Relaxed structures from a DFT study of these cases:
- tricarbonyl(trimethylenemethane)ruthenium adsorbed on a full inhibitor layer of CF3COOH (bound by CF3COOH + OH* → C2O2F3* + H2O; 3.4 per nm²) on amorphous SiO2 with 4.1 OH per nm²
- the reaction O-H* + Ru(tmm)(CO)3 → O-Ru(CO)3(tmm·H)* (Ru(tmm)(CO)3 = tricarbonyl(trimethylenemethane)ruthenium) at a full inhibitor layer of CF3COOH (bound by CF3COOH + OH* → C2O2F3* + H2O; 3.4 per nm²) on amorphous SiO2 with 4.1 OH per nm²
- the reaction [C2F3O2]* + Ru(tmm)(CO)3 → [C2F3O2]Ru(tmm)(CO)2* + CO (Ru(tmm)(CO)3 = tricarbonyl(trimethylenemethane)ruthenium) at a full inhibitor layer of CF3COOH (bound by CF3COOH + OH* → C2O2F3* + H2O; 3.4 per nm²) on amorphous SiO2 with 4.1 OH per nm²
- the reaction Ru(tmm)(CO)3 → Ru(tmm)(CO)2* + CO (Ru(tmm)(CO)3 = tricarbonyl(trimethylenemethane)ruthenium) at a full inhibitor layer of CF3COOH (bound by CF3COOH + OH* → C2O2F3* + H2O; 3.4 per nm²) on amorphous SiO2 with 4.1 OH per nm²
- tricarbonyl(trimethylenemethane)ruthenium adsorbed on a full inhibitor layer of CF3COOH (bound by CF3COOH + OH* → C2O2F3* + H2O; 3.4 per nm²), less one molecule per cell, on amorphous SiO2 with 4.1 OH per nm²
- the reaction O-H* + Ru(tmm)(CO)3 → O-Ru(CO)3(tmm·H)* (Ru(tmm)(CO)3 = tricarbonyl(trimethylenemethane)ruthenium) at a full inhibitor layer of CF3COOH (bound by CF3COOH + OH* → C2O2F3* + H2O; 3.4 per nm²), less one molecule per cell, on amorphous SiO2 with 4.1 OH per nm²
- the reaction [C2F3O2]* + Ru(tmm)(CO)3 → [C2F3O2]Ru(tmm)(CO)2* + CO (Ru(tmm)(CO)3 = tricarbonyl(trimethylenemethane)ruthenium) at a full inhibitor layer of CF3COOH (bound by CF3COOH + OH* → C2O2F3* + H2O; 3.4 per nm²), less one molecule per cell, on amorphous SiO2 with 4.1 OH per nm²
- the reaction Ru(tmm)(CO)3 → Ru(tmm)(CO)2* + CO (Ru(tmm)(CO)3 = tricarbonyl(trimethylenemethane)ruthenium) at a full inhibitor layer of CF3COOH (bound by CF3COOH + OH* → C2O2F3* + H2O; 3.4 per nm²), less one molecule per cell, on amorphous SiO2 with 4.1 OH per nm²

They can include metastable forms and reference structures, such as a clean host or a free molecule. Learned potentials proposed many of the starting structures, and made any amorphous part.

A slab (C14F12H14O66RuSi29), relaxed in r2SCAN+rVV10 with the first 34 atoms held:
136
Lattice="12.0481 0 0 -0.1842 12.0409 0 0 0 30" pbc="T T F"
H 6.495 8.504 6
H 1.397 2.37 6.221
H 5.891 4.253 6.189
H 11.44 11.547 6.235
O 0.269 11.591 6.618
O 0.771 2.226 6.933
O 8.161 3.645 7.092
H 10.633 4.226 7.212
Si 6.606 3.958 7.436
Si 6.571 8.685 7.449
Si 0.771 0.764 7.654
O 7.192 10.182 7.744
H 2.94 4.14 7.884
Si 9.444 3.98 8.027
O 5.941 2.668 8.148
O 7.549 7.546 8.092
O 5.076 8.57 8.086
O 2.237 0.405 8.21
O 6.488 5.182 8.481
O 9.145 0.083 8.704
O 11.695 0.874 8.784
O 9.067 5.368 8.81
O 3.884 10.753 8.875
O 9.703 2.679 8.951
Si 7.654 6.183 8.968
Si 7.948 10.878 9.001
Si 3.326 0.06 9.346
Si 10.2 1.178 9.301
Si 4.285 9.267 9.312
O 8.806 9.659 9.647
O 2.968 8.441 9.835
O 6.863 11.426 10.101
O 5.329 9.28 10.562
O 2.308 11.819 10.685
Si 3.011 4.293 9.329
O 3.023 5.89 9.453
O 4.476 1.159 9.656
Si 5.359 2.513 9.661
O 4.38 3.742 9.992
O 1.797 3.584 10.139
O 7.32 6.447 10.526
Si 2.851 7.017 10.568
O 6.545 2.617 10.778
O 10.341 1.109 10.908
Si 9.179 9.479 11.22
O 1.41 6.762 11.269
O 10.651 10.026 11.5
O 11.742 3.279 11.582
O 4.139 7.031 11.57
Si 1.318 3.311 11.668
Si 7.076 11.504 11.702
O 9.043 3.172 11.796
O 9.003 7.969 11.751
Si 10.464 2.366 11.937
Si 4.968 8.395 11.922
Si 7.6 2.444 11.991
Si 7.667 7.073 11.965
Si 2.004 0.284 12.139
O 7.947 0.865 12.078
O 8.129 10.347 12.105
O 1.966 1.917 12.211
O 0.311 11.811 12.318
O 6.413 7.955 12.522
O 1.75 4.572 12.616
O 5.807 11.359 12.687
Si 1.224 6.111 12.756
Si 11.409 10.621 12.798
O 4.01 9.246 12.893
O 7.994 5.937 13.059
O 2.769 11.597 13.224
O 10.742 1.819 13.433
O 11.756 6.078 13.373
O 0.194 9.367 13.371
O 7.036 2.81 13.474
O 1.952 7.255 13.658
O 10.314 11.256 13.846
Si 3.364 10.285 13.968
H 7.767 10.136 14.062
F 5.008 5.962 14.267
Si 1.155 8.5 14.349
Si 5.913 11.324 14.342
Si 10.226 0.698 14.46
Si 8.584 5.691 14.533
O 9.194 4.21 14.632
Si 7.321 1.905 14.797
O 7.172 10.412 14.77
O 6.177 0.791 14.902
O 8.721 1.102 14.851
Si 11.318 6.516 14.885
O 9.733 6.781 14.896
O 2.27 9.519 14.886
O 4.551 10.737 14.946
O 1.014 0.2 15.266
O 0.123 7.795 15.398
H 9.494 3.884 15.504
O 1.742 5.07 15.471
O 7.362 5.839 15.631
C 5.028 6.33 15.556
F 4.184 7.339 15.728
O 10.987 0.745 15.938
O 11.606 5.282 15.976
C 6.451 6.731 15.996
H 9.146 9.846 15.978
C 0.189 0.345 16.126
O 7.107 2.819 16.163
C 0.8 4.843 16.176
F 4.629 5.291 16.294
O 6.63 7.691 16.7
H 10.592 9.193 16.92
C 9.576 9.565 16.931
O 9.141 3.141 17.09
C 7.943 3.093 17.156
H 7.229 10.85 17.218
F 0.018 2.979 17.396
C 0.9 3.991 17.456
C 0.52 0.014 17.601
F 2.121 3.487 17.576
F 0.537 10.73 17.689
F 1.648 0.628 17.957
C 9.086 10.187 18.118
C 7.71 10.553 18.142
C 9.159 6.751 18.229
Ru 8.167 8.338 18.179
F 6.609 4.639 18.323
O 9.846 5.827 18.326
F 11.602 0.354 18.443
C 7.174 3.425 18.455
F 0.626 4.732 18.527
F 6.209 2.534 18.679
H 7.284 10.934 19.062
C 9.537 9.535 19.326
H 10.551 9.154 19.356
F 7.997 3.448 19.488
C 7.036 7.877 19.624
H 9.143 9.879 20.275
O 6.421 7.646 20.567
